Relaxed structures: Cmcm TiSi2(010) on P21/c HfO2(10-1)

6 cells of TiSi2(010) on 2 of HfO2(10-1), with [100] along [101]; the film is strained by −3.3% and −4.9% in the plane and +2.6% along its normal. The learned potential PET-MAD placed the film on the substrate, for up to three pairs of terminations. DFT then relaxed up to 6 Å on each side of the interface, with the rest of the substrate held and the rest of the film rigid, and the same atoms of each slab alone.

The interface (40 Hf, 80 O, 48 Si and 24 Ti atoms), relaxed in r2SCAN+rVV10:
192
Lattice="0 6.7011 0 -10.3409 0 0 0 0 46.08" pbc="T T F"
O -5.58 5.865 6.629
O -0.41 5.865 6.629
O -6.394 2.889 7.537
O -1.224 2.889 7.537
Hf -5.343 0.942 7.566
Hf -0.172 0.942 7.566
O -9.11 2.549 7.75
O -3.94 2.549 7.75
Hf -10.25 4.399 7.945
Hf -5.08 4.399 7.945
O -9.373 6.367 8.588
O -4.202 6.367 8.588
O -6.844 0.722 8.796
O -1.673 0.722 8.796
Hf -7.598 2.687 9.236
Hf -2.427 2.687 9.236
O -6.49 4.677 9.44
O -1.319 4.677 9.44
O -9.009 4.205 9.777
O -3.838 4.205 9.777
Hf -7.963 6.146 9.989
Hf -2.792 6.146 9.989
O -8.628 1.393 10.517
O -3.457 1.393 10.517
O -6.049 2.514 10.71
O -0.878 2.514 10.71
Hf -5.387 4.398 11.354
Hf -0.217 4.398 11.354
O -6.411 6.389 11.506
O -1.241 6.389 11.506
O -9.086 5.922 11.775
O -3.916 5.922 11.775
Hf -10.132 1.22 11.882
Hf -4.962 1.22 11.882
O -9.493 3.136 12.546
O -4.323 3.136 12.546
O -6.908 4.235 12.709
O -1.737 4.235 12.709
Hf -7.542 6.173 13.343
Hf -2.371 6.173 13.343
O -6.504 1.446 13.483
O -1.334 1.446 13.483
O -9.007 0.967 13.746
O -3.837 0.967 13.746
Hf -7.97 2.941 13.886
Hf -2.799 2.941 13.886
O -8.604 4.879 14.52
O -3.433 4.879 14.52
O -6.018 5.977 14.683
O -0.848 5.977 14.683
Hf -5.385 1.214 15.318
Hf -0.214 1.214 15.318
O -6.422 3.188 15.458
O -1.252 3.188 15.458
O -9.089 2.709 15.72
O -3.919 2.709 15.72
Hf -10.127 4.683 15.86
Hf -4.956 4.683 15.86
O -9.493 6.621 16.495
O -4.323 6.621 16.495
O -6.908 1.018 16.657
O -1.737 1.018 16.657
Hf -7.542 2.956 17.292
Hf -2.371 2.956 17.292
O -6.504 4.93 17.432
O -1.334 4.93 17.432
O -9.007 4.452 17.695
O -3.837 4.452 17.695
Hf -7.97 6.426 17.835
Hf -2.799 6.426 17.835
O -8.604 1.662 18.469
O -3.433 1.662 18.469
O -6.018 2.761 18.632
O -0.848 2.761 18.632
Hf -5.385 4.698 19.266
Hf -0.214 4.698 19.266
O -6.422 6.673 19.407
O -1.252 6.673 19.407
O -9.089 6.194 19.669
O -3.919 6.194 19.669
Hf -10.127 1.467 19.809
Hf -4.956 1.467 19.809
O -9.493 3.404 20.444
O -4.323 3.404 20.444
O -6.908 4.503 20.606
O -1.737 4.503 20.606
Hf -2.413 6.431 21.248
Hf -7.533 6.428 21.273
O -6.471 1.684 21.439
O -1.336 1.709 21.384
O -8.995 1.234 21.61
O -3.85 1.24 21.653
Hf -7.956 3.196 21.766
Hf -2.829 3.22 21.797
O -8.668 5.102 22.315
O -3.55 5.12 22.358
O -1.037 6.297 22.747
O -6.193 6.263 22.843
Hf -0.198 1.508 23.189
Hf -5.357 1.483 23.301
O -6.429 3.446 23.406
O -1.269 3.45 23.352
O -9.052 2.954 23.611
O -3.878 2.995 23.67
Hf -10.142 4.946 23.707
Hf -4.924 4.946 23.909
O -9.309 0.177 24.113
O -4.122 0.144 24.22
O -1.243 1.427 24.933
O -6.579 1.385 24.962
Hf -7.599 3.268 25.198
Hf -2.288 3.272 25.293
O -1.142 5.147 25.361
O -9.048 4.743 25.466
O -3.686 4.792 25.644
O -6.517 5.043 25.552
Hf -7.985 6.625 25.564
Hf -2.614 6.687 25.567
O -3.488 1.839 26.016
O -8.63 1.787 26.258
Ti -0.064 5.003 27.181
Ti -10.219 1.623 27.608
Ti -7.059 1.675 27.819
Ti -6.799 4.962 27.779
Ti -3.504 4.987 27.834
Ti -3.435 1.655 27.882
Si -5.2 0.015 28.212
Si -1.675 3.346 28.163
Si -1.713 6.638 28.211
Si -5.203 3.271 28.339
Si -8.638 6.504 28.304
Si -8.658 3.486 28.376
Si -0.028 6.656 29.845
Si -6.909 3.326 29.938
Si -3.421 3.34 29.898
Si -0.047 3.334 29.891
Si -6.891 6.664 29.887
Si -3.451 6.657 29.882
Ti -8.653 1.637 30.615
Ti -5.172 1.65 30.641
Ti -1.717 1.641 30.61
Ti -8.639 5.003 30.616
Ti -5.176 4.993 30.64
Ti -1.735 5 30.629
Si -6.903 1.644 32.607
Si -3.455 1.647 32.613
Si -0.012 1.645 32.606
Si -8.635 3.317 32.648
Si -1.732 3.321 32.648
Si -6.9 4.997 32.617
Si -3.46 4.996 32.618
Si -0.014 4.997 32.621
Si -8.634 6.673 32.65
Si -1.732 6.672 32.646
Si -5.178 3.319 32.654
Si -5.178 6.673 32.652
Ti -6.905 3.321 34.653
Ti -3.458 3.321 34.653
Ti -0.011 3.321 34.653
Ti -6.905 6.671 34.653
Ti -3.458 6.671 34.653
Ti -0.011 6.671 34.653
Si -8.631 1.646 35.332
Si -5.184 1.646 35.332
Si -1.737 1.646 35.332
Si -8.631 4.996 35.332
Si -5.184 4.996 35.332
Si -1.737 4.996 35.332
Si -6.91 1.643 36.951
Si -3.463 1.643 36.951
Si -0.016 1.643 36.951
Si -6.91 4.994 36.951
Si -3.463 4.994 36.951
Si -0.016 4.994 36.951
Ti -8.632 3.317 37.531
Ti -5.185 3.317 37.531
Ti -1.738 3.317 37.531
Ti -8.632 6.668 37.531
Ti -5.185 6.668 37.531
Ti -1.738 6.668 37.531
Si -8.634 1.645 39.613
Si -5.187 1.645 39.613
Si -1.74 1.645 39.613
Si -6.911 3.317 39.594
Si -3.464 3.317 39.594
Si -0.017 3.317 39.594
Si -8.634 4.996 39.613
Si -5.187 4.996 39.613
Si -1.74 4.996 39.613
Si -6.911 6.668 39.594
Si -3.464 6.668 39.594
Si -0.017 6.668 39.594

The strained slab of Cmcm TiSi2(010) alone (48 Si and 24 Ti atoms), relaxed in r2SCAN+rVV10:
72
Lattice="0 6.7011 0 -10.3409 0 0 0 0 25.6" pbc="T T F"
Ti -6.938 1.64 6.889
Ti -3.491 1.64 6.889
Ti -0.044 1.64 6.889
Ti -6.938 4.99 6.889
Ti -3.491 4.99 6.889
Ti -0.044 4.99 6.889
Si -8.661 3.315 7.138
Si -5.214 3.315 7.138
Si -1.767 3.315 7.138
Si -8.661 6.666 7.138
Si -5.214 6.666 7.138
Si -1.767 6.666 7.138
Si -6.938 3.315 8.869
Si -3.491 3.315 8.869
Si -0.044 3.315 8.869
Si -6.938 6.666 8.869
Si -3.491 6.666 8.869
Si -0.044 6.666 8.869
Ti -8.661 1.64 9.651
Ti -5.214 1.64 9.651
Ti -1.767 1.64 9.651
Ti -8.661 4.991 9.651
Ti -5.214 4.991 9.651
Ti -1.767 4.991 9.651
Si -6.937 1.641 11.63
Si -3.49 1.641 11.63
Si -0.044 1.641 11.63
Si -6.937 4.991 11.63
Si -3.49 4.991 11.63
Si -0.044 4.991 11.63
Si -8.661 3.316 11.675
Si -5.214 3.316 11.675
Si -1.767 3.316 11.675
Si -8.661 6.666 11.675
Si -5.214 6.666 11.675
Si -1.767 6.666 11.675
Ti -6.937 3.317 13.679
Ti -3.49 3.317 13.679
Ti -0.043 3.317 13.679
Ti -6.937 6.667 13.679
Ti -3.49 6.667 13.679
Ti -0.043 6.667 13.679
Si -8.662 1.641 14.358
Si -5.215 1.641 14.358
Si -1.768 1.641 14.358
Si -8.662 4.992 14.358
Si -5.215 4.992 14.358
Si -1.768 4.992 14.358
Si -6.941 1.639 15.977
Si -3.494 1.639 15.977
Si -0.047 1.639 15.977
Si -6.941 4.989 15.977
Si -3.494 4.989 15.977
Si -0.047 4.989 15.977
Ti -8.664 3.313 16.557
Ti -5.217 3.313 16.557
Ti -1.77 3.313 16.557
Ti -8.664 6.663 16.557
Ti -5.217 6.663 16.557
Ti -1.77 6.663 16.557
Si -8.665 1.641 18.639
Si -5.218 1.641 18.639
Si -1.771 1.641 18.639
Si -6.942 3.313 18.62
Si -3.495 3.313 18.62
Si -0.048 3.313 18.62
Si -8.665 4.991 18.639
Si -5.218 4.991 18.639
Si -1.771 4.991 18.639
Si -6.942 6.664 18.62
Si -3.495 6.664 18.62
Si -0.048 6.664 18.62

The interface (40 Hf, 80 O, 48 Si and 24 Ti atoms), relaxed in r2SCAN+rVV10:
192
Lattice="0 6.7011 0 -10.3409 0 0 0 0 48" pbc="T T F"
O -5.58 5.865 7.14
O -0.41 5.865 7.14
O -6.394 2.889 8.047
O -1.224 2.889 8.047
Hf -5.343 0.942 8.077
Hf -0.172 0.942 8.077
O -9.11 2.549 8.261
O -3.94 2.549 8.261
Hf -10.25 4.399 8.455
Hf -5.08 4.399 8.455
O -9.373 6.367 9.099
O -4.202 6.367 9.099
O -6.844 0.722 9.307
O -1.673 0.722 9.307
Hf -7.598 2.687 9.746
Hf -2.427 2.687 9.746
O -6.49 4.677 9.95
O -1.319 4.677 9.95
O -9.009 4.205 10.288
O -3.838 4.205 10.288
Hf -7.963 6.146 10.5
Hf -2.792 6.146 10.5
O -8.628 1.393 11.027
O -3.457 1.393 11.027
O -6.049 2.514 11.221
O -0.878 2.514 11.221
Hf -5.387 4.398 11.864
Hf -0.217 4.398 11.864
O -6.411 6.389 12.017
O -1.241 6.389 12.017
O -9.086 5.922 12.286
O -3.916 5.922 12.286
Hf -10.132 1.22 12.392
Hf -4.962 1.22 12.392
O -9.493 3.136 13.056
O -4.323 3.136 13.056
O -6.908 4.235 13.219
O -1.737 4.235 13.219
Hf -7.542 6.173 13.854
Hf -2.371 6.173 13.854
O -6.504 1.446 13.994
O -1.334 1.446 13.994
O -9.007 0.967 14.256
O -3.837 0.967 14.256
Hf -7.97 2.941 14.396
Hf -2.799 2.941 14.396
O -8.604 4.879 15.031
O -3.433 4.879 15.031
O -6.018 5.977 15.194
O -0.848 5.977 15.194
Hf -5.385 1.214 15.828
Hf -0.214 1.214 15.828
O -6.422 3.188 15.968
O -1.252 3.188 15.968
O -9.089 2.709 16.231
O -3.919 2.709 16.231
Hf -10.127 4.683 16.371
Hf -4.956 4.683 16.371
O -9.493 6.621 17.005
O -4.323 6.621 17.005
O -6.908 1.018 17.168
O -1.737 1.018 17.168
Hf -7.542 2.956 17.802
Hf -2.371 2.956 17.802
O -6.504 4.93 17.943
O -1.334 4.93 17.943
O -9.007 4.452 18.205
O -3.837 4.452 18.205
Hf -7.97 6.426 18.345
Hf -2.799 6.426 18.345
O -8.604 1.662 18.98
O -3.433 1.662 18.98
O -6.018 2.761 19.142
O -0.848 2.761 19.142
Hf -5.385 4.698 19.777
Hf -0.214 4.698 19.777
O -6.422 6.673 19.917
O -1.252 6.673 19.917
O -9.089 6.194 20.18
O -3.919 6.194 20.18
Hf -10.127 1.467 20.32
Hf -4.956 1.467 20.32
O -9.493 3.404 20.954
O -4.323 3.404 20.954
O -6.908 4.503 21.117
O -1.737 4.503 21.117
Hf -7.553 6.426 21.77
Hf -2.381 6.437 21.765
O -6.499 1.692 21.903
O -1.325 1.714 21.901
O -9.016 1.233 22.167
O -3.825 1.25 22.162
Hf -7.968 3.208 22.281
Hf -2.797 3.229 22.292
O -8.644 5.125 22.925
O -3.457 5.128 22.894
O -6.026 6.24 23.119
O -0.926 6.285 23.194
Hf -5.349 1.46 23.738
Hf -0.22 1.479 23.752
O -6.395 3.403 23.836
O -1.249 3.399 23.891
O -9.05 2.942 24.159
O -3.878 3.017 24.19
Hf -4.974 4.962 24.328
Hf -10.169 4.949 24.354
O -4.173 0.127 24.816
O -9.432 0.199 24.877
O -6.749 1.27 25.169
O -1.556 1.383 25.371
Hf -7.584 3.279 25.619
Hf -2.446 3.251 25.739
O -6.532 5.125 25.709
O -1.464 5.121 25.765
O -8.978 4.712 26.011
Hf -7.923 6.58 26.148
O -3.949 4.736 26.313
Hf -2.76 6.667 26.251
O -3.789 1.918 26.627
O -8.401 1.859 26.871
Si -4.325 4.92 28.09
Si -4.349 1.757 28.228
Si -7.863 1.748 28.508
Si -1.046 1.66 28.525
Si -7.862 5.01 28.833
Si -1.012 5.05 28.84
Ti -6.104 0.007 29.268
Ti -6.085 3.373 29.328
Ti -9.602 0.024 29.384
Ti -2.748 0.002 29.361
Ti -9.638 3.337 29.401
Ti -2.676 3.338 29.414
Si -7.856 0.005 31.306
Si -4.433 0.004 31.317
Si -0.988 0.003 31.346
Si -6.137 1.678 31.303
Si -7.858 3.356 31.321
Si -4.424 3.353 31.336
Si -6.131 5.033 31.331
Si -9.595 1.677 31.366
Si -2.713 1.674 31.367
Si -0.984 3.35 31.359
Si -9.604 5.032 31.36
Si -2.706 5.027 31.358
Ti -7.865 1.677 33.365
Ti -4.433 1.675 33.376
Ti -0.977 1.674 33.391
Ti -7.867 5.03 33.353
Ti -4.429 5.031 33.38
Ti -0.979 5.032 33.389
Si -9.595 0.003 34.013
Si -6.149 0.003 34.013
Si -2.701 0.003 34.013
Si -9.595 3.353 34.013
Si -6.149 3.353 34.013
Si -2.701 3.353 34.013
Si -7.873 0 35.616
Si -4.426 0 35.616
Si -0.979 0 35.616
Si -7.873 3.351 35.616
Si -4.426 3.351 35.616
Si -0.979 3.351 35.616
Ti -9.596 1.675 36.242
Ti -6.149 1.675 36.242
Ti -2.702 1.675 36.242
Ti -9.596 5.025 36.242
Ti -6.149 5.025 36.242
Ti -2.702 5.025 36.242
Si -7.872 1.678 38.243
Si -4.425 1.678 38.243
Si -0.978 1.678 38.243
Si -7.872 5.029 38.243
Si -4.425 5.029 38.243
Si -0.978 5.029 38.243
Si -9.596 0.001 38.276
Si -6.149 0.001 38.276
Si -2.702 0.001 38.276
Si -9.596 3.352 38.276
Si -6.149 3.352 38.276
Si -2.702 3.352 38.276
Ti -7.874 0.002 40.237
Ti -4.427 0.002 40.237
Ti -0.98 0.002 40.237
Ti -7.874 3.353 40.237
Ti -4.427 3.353 40.237
Ti -0.98 3.353 40.237
Si -9.597 1.677 40.922
Si -6.15 1.677 40.922
Si -2.703 1.677 40.922
Si -9.597 5.028 40.922
Si -6.15 5.028 40.922
Si -2.703 5.028 40.922

The strained slab of Cmcm TiSi2(010) alone (48 Si and 24 Ti atoms), relaxed in r2SCAN+rVV10:
72
Lattice="0 6.7011 0 -10.3409 0 0 0 0 25.6" pbc="T T F"
Si -7.88 1.612 6.705
Si -4.433 1.612 6.705
Si -0.986 1.612 6.705
Si -7.88 4.962 6.705
Si -4.433 4.962 6.704
Si -0.986 4.962 6.705
Ti -9.603 3.287 7.338
Ti -6.156 3.287 7.338
Ti -2.709 3.287 7.338
Ti -9.603 6.638 7.338
Ti -6.156 6.638 7.338
Ti -2.709 6.638 7.338
Si -9.603 1.612 9.339
Si -6.156 1.612 9.339
Si -2.709 1.612 9.339
Si -7.88 3.287 9.323
Si -4.433 3.287 9.323
Si -0.986 3.287 9.323
Si -9.603 4.962 9.339
Si -6.156 4.962 9.339
Si -2.709 4.963 9.339
Si -7.88 6.638 9.323
Si -4.433 6.638 9.323
Si -0.986 6.638 9.323
Ti -7.88 1.612 11.344
Ti -4.433 1.612 11.344
Ti -0.986 1.612 11.343
Ti -7.88 4.962 11.344
Ti -4.433 4.962 11.344
Ti -0.986 4.962 11.344
Si -9.603 3.287 12.005
Si -6.156 3.287 12.005
Si -2.709 3.287 12.005
Si -9.603 6.638 12.005
Si -6.156 6.638 12.005
Si -2.709 6.638 12.005
Si -7.881 3.285 13.608
Si -4.434 3.285 13.608
Si -0.987 3.285 13.608
Si -7.881 6.636 13.608
Si -4.434 6.636 13.608
Si -0.987 6.636 13.608
Ti -9.604 1.609 14.234
Ti -6.157 1.609 14.234
Ti -2.71 1.609 14.234
Ti -9.604 4.959 14.234
Ti -6.157 4.959 14.234
Ti -2.71 4.959 14.234
Si -7.88 1.612 16.235
Si -4.433 1.612 16.235
Si -0.986 1.612 16.235
Si -7.88 4.963 16.235
Si -4.433 4.963 16.235
Si -0.986 4.963 16.235
Si -9.604 3.286 16.268
Si -6.157 3.286 16.268
Si -2.71 3.286 16.268
Si -9.604 6.636 16.268
Si -6.157 6.636 16.268
Si -2.71 6.636 16.268
Ti -7.882 3.287 18.228
Ti -4.435 3.287 18.228
Ti -0.988 3.287 18.228
Ti -7.882 6.638 18.228
Ti -4.435 6.638 18.228
Ti -0.988 6.638 18.228
Si -9.605 1.611 18.913
Si -6.158 1.611 18.913
Si -2.711 1.611 18.913
Si -9.605 4.962 18.913
Si -6.158 4.962 18.913
Si -2.711 4.962 18.913

The interface (40 Hf, 80 O, 48 Si and 24 Ti atoms), relaxed in r2SCAN+rVV10:
192
Lattice="0 6.7011 0 -10.3409 0 0 0 0 48" pbc="T T F"
O -5.58 5.865 7.327
O -0.41 5.865 7.327
O -6.394 2.889 8.235
O -1.224 2.889 8.235
Hf -5.343 0.942 8.264
Hf -0.172 0.942 8.264
O -9.11 2.549 8.448
O -3.94 2.549 8.448
Hf -10.25 4.399 8.643
Hf -5.08 4.399 8.643
O -9.373 6.367 9.287
O -4.202 6.367 9.287
O -6.844 0.722 9.494
O -1.673 0.722 9.494
Hf -7.598 2.687 9.934
Hf -2.427 2.687 9.934
O -6.49 4.677 10.138
O -1.319 4.677 10.138
O -9.009 4.205 10.475
O -3.838 4.205 10.475
Hf -7.963 6.146 10.688
Hf -2.792 6.146 10.688
O -8.628 1.393 11.215
O -3.457 1.393 11.215
O -6.049 2.514 11.408
O -0.878 2.514 11.408
Hf -5.387 4.398 12.052
Hf -0.217 4.398 12.052
O -6.411 6.389 12.204
O -1.241 6.389 12.204
O -9.086 5.922 12.473
O -3.916 5.922 12.473
Hf -10.132 1.22 12.58
Hf -4.962 1.22 12.58
O -9.493 3.136 13.244
O -4.323 3.136 13.244
O -6.908 4.235 13.407
O -1.737 4.235 13.407
Hf -7.542 6.173 14.041
Hf -2.371 6.173 14.041
O -6.504 1.446 14.181
O -1.334 1.446 14.181
O -9.007 0.967 14.444
O -3.837 0.967 14.444
Hf -7.97 2.941 14.584
Hf -2.799 2.941 14.584
O -8.604 4.879 15.218
O -3.433 4.879 15.218
O -6.018 5.977 15.381
O -0.848 5.977 15.381
Hf -5.385 1.214 16.016
Hf -0.214 1.214 16.016
O -6.422 3.188 16.156
O -1.252 3.188 16.156
O -9.089 2.709 16.418
O -3.919 2.709 16.418
Hf -10.127 4.683 16.558
Hf -4.956 4.683 16.558
O -9.493 6.621 17.193
O -4.323 6.621 17.193
O -6.908 1.018 17.356
O -1.737 1.018 17.356
Hf -7.542 2.956 17.99
Hf -2.371 2.956 17.99
O -6.504 4.93 18.13
O -1.334 4.93 18.13
O -9.007 4.452 18.393
O -3.837 4.452 18.393
Hf -7.97 6.426 18.533
Hf -2.799 6.426 18.533
O -8.604 1.662 19.167
O -3.433 1.662 19.167
O -6.018 2.761 19.33
O -0.848 2.761 19.33
Hf -5.385 4.698 19.965
Hf -0.214 4.698 19.965
O -6.422 6.673 20.105
O -1.252 6.673 20.105
O -9.089 6.194 20.367
O -3.919 6.194 20.367
Hf -10.127 1.467 20.507
Hf -4.956 1.467 20.507
O -9.493 3.404 21.142
O -4.323 3.404 21.142
O -6.908 4.503 21.304
O -1.737 4.503 21.304
Hf -7.557 6.433 21.953
Hf -2.367 6.435 21.954
O -6.516 1.714 22.067
O -1.321 1.709 22.099
O -3.826 1.239 22.327
O -9.021 1.239 22.366
Hf -7.978 3.221 22.472
Hf -2.791 3.209 22.476
O -8.633 5.136 23.132
O -3.431 5.123 23.09
O -6.025 6.258 23.272
O -0.89 6.275 23.379
Hf -5.377 1.469 23.893
Hf -0.212 1.473 23.96
O -6.391 3.422 24.019
O -1.234 3.408 24.101
O -3.874 2.953 24.347
O -9.041 2.955 24.383
Hf -4.957 4.953 24.472
Hf -10.149 4.96 24.577
O -4.229 0.19 24.986
O -9.422 0.239 25.151
O -6.803 1.296 25.327
O -1.653 1.318 25.455
Hf -7.545 3.322 25.805
Hf -2.454 3.277 25.912
O -6.522 5.151 25.894
O -1.374 5.112 26.004
O -8.943 4.721 26.232
O -3.831 4.739 26.194
Hf -2.797 6.585 26.34
Hf -7.879 6.598 26.407
O -3.684 1.855 27.044
O -8.048 1.95 27.305
Si -4.204 1.948 28.644
Si -0.752 1.972 28.653
Si -5.94 0.225 28.924
Si -5.915 3.621 28.936
Si -7.738 1.962 28.967
Si -9.467 0.19 29.084
Si -2.44 0.216 29.121
Si -2.463 3.656 29.051
Si -7.715 5.235 29.086
Si -4.197 5.292 29.099
Si -9.476 3.649 29.212
Si -0.78 5.275 29.159
Ti -5.968 1.933 30.99
Ti -2.5 1.95 31.004
Ti -9.395 1.925 31.097
Ti -5.947 5.284 31.06
Ti -9.396 5.295 31.203
Ti -2.517 5.29 31.159
Si -7.664 0.269 31.715
Si -4.235 0.286 31.694
Si -0.789 0.274 31.698
Si -7.673 3.599 31.717
Si -4.237 3.59 31.686
Si -0.776 3.606 31.686
Si -9.401 0.266 33.315
Si -5.948 0.267 33.311
Si -2.508 0.271 33.306
Si -9.403 3.606 33.317
Si -5.947 3.604 33.305
Si -2.506 3.603 33.299
Ti -7.675 1.935 33.974
Ti -4.228 1.935 33.974
Ti -0.781 1.935 33.974
Ti -7.675 5.285 33.974
Ti -4.228 5.285 33.974
Ti -0.781 5.285 33.974
Si -7.675 0.26 35.979
Si -4.228 0.26 35.979
Si -0.781 0.26 35.979
Si -9.398 1.935 35.976
Si -5.951 1.935 35.976
Si -2.504 1.935 35.976
Si -7.675 3.611 35.979
Si -4.228 3.611 35.979
Si -0.781 3.611 35.979
Si -9.398 5.286 35.976
Si -5.951 5.286 35.976
Si -2.504 5.286 35.976
Ti -9.397 0.259 37.942
Ti -5.95 0.259 37.942
Ti -2.503 0.259 37.942
Ti -9.397 3.61 37.942
Ti -5.95 3.61 37.942
Ti -2.503 3.61 37.942
Si -7.675 1.934 38.705
Si -4.228 1.934 38.705
Si -0.781 1.934 38.705
Si -7.675 5.284 38.705
Si -4.228 5.284 38.705
Si -0.781 5.284 38.705
Si -9.399 1.932 40.434
Si -5.952 1.932 40.434
Si -2.505 1.932 40.434
Si -9.399 5.283 40.434
Si -5.952 5.283 40.434
Si -2.505 5.283 40.434
Ti -7.677 0.257 40.705
Ti -4.23 0.257 40.705
Ti -0.783 0.257 40.705
Ti -7.677 3.608 40.705
Ti -4.23 3.608 40.705
Ti -0.783 3.608 40.705

The strained slab of Cmcm TiSi2(010) alone (48 Si and 24 Ti atoms), relaxed in r2SCAN+rVV10:
72
Lattice="0 6.7011 0 -10.3409 0 0 0 0 25.6" pbc="T T F"
Si -9.4 0.227 6.894
Si -5.953 0.227 6.894
Si -2.506 0.227 6.894
Si -9.4 3.578 6.894
Si -5.953 3.578 6.894
Si -2.506 3.578 6.894
Si -7.677 1.901 6.973
Si -4.23 1.901 6.973
Si -0.783 1.901 6.973
Si -7.677 5.252 6.973
Si -4.23 5.252 6.973
Si -0.783 5.252 6.973
Ti -9.401 1.903 9.079
Ti -5.954 1.903 9.079
Ti -2.507 1.903 9.079
Ti -9.401 5.253 9.079
Ti -5.954 5.253 9.079
Ti -2.507 5.253 9.079
Si -7.678 0.227 9.59
Si -4.231 0.227 9.59
Si -0.784 0.227 9.59
Si -7.678 3.578 9.59
Si -4.231 3.578 9.59
Si -0.784 3.578 9.59
Si -9.4 0.227 11.226
Si -5.953 0.227 11.226
Si -2.506 0.227 11.226
Si -9.4 3.578 11.226
Si -5.953 3.578 11.226
Si -2.506 3.578 11.226
Ti -7.677 1.903 11.911
Ti -4.23 1.903 11.911
Ti -0.783 1.903 11.911
Ti -7.677 5.253 11.911
Ti -4.23 5.253 11.911
Ti -0.783 5.253 11.911
Si -7.677 0.228 13.916
Si -4.23 0.228 13.916
Si -0.783 0.228 13.916
Si -9.4 1.903 13.914
Si -5.953 1.903 13.914
Si -2.506 1.903 13.914
Si -7.677 3.579 13.916
Si -4.23 3.579 13.916
Si -0.783 3.579 13.916
Si -9.4 5.253 13.914
Si -5.953 5.253 13.914
Si -2.506 5.253 13.914
Ti -9.399 0.227 15.879
Ti -5.952 0.227 15.879
Ti -2.505 0.227 15.879
Ti -9.399 3.577 15.879
Ti -5.952 3.577 15.879
Ti -2.505 3.577 15.879
Si -7.677 1.902 16.643
Si -4.23 1.902 16.643
Si -0.783 1.902 16.643
Si -7.677 5.252 16.643
Si -4.23 5.252 16.643
Si -0.783 5.252 16.643
Si -9.401 1.9 18.372
Si -5.954 1.9 18.372
Si -2.507 1.9 18.372
Si -9.401 5.251 18.372
Si -5.954 5.251 18.372
Si -2.507 5.251 18.372
Ti -7.679 0.225 18.643
Ti -4.232 0.225 18.643
Ti -0.785 0.225 18.643
Ti -7.679 3.575 18.643
Ti -4.232 3.575 18.643
Ti -0.785 3.575 18.643
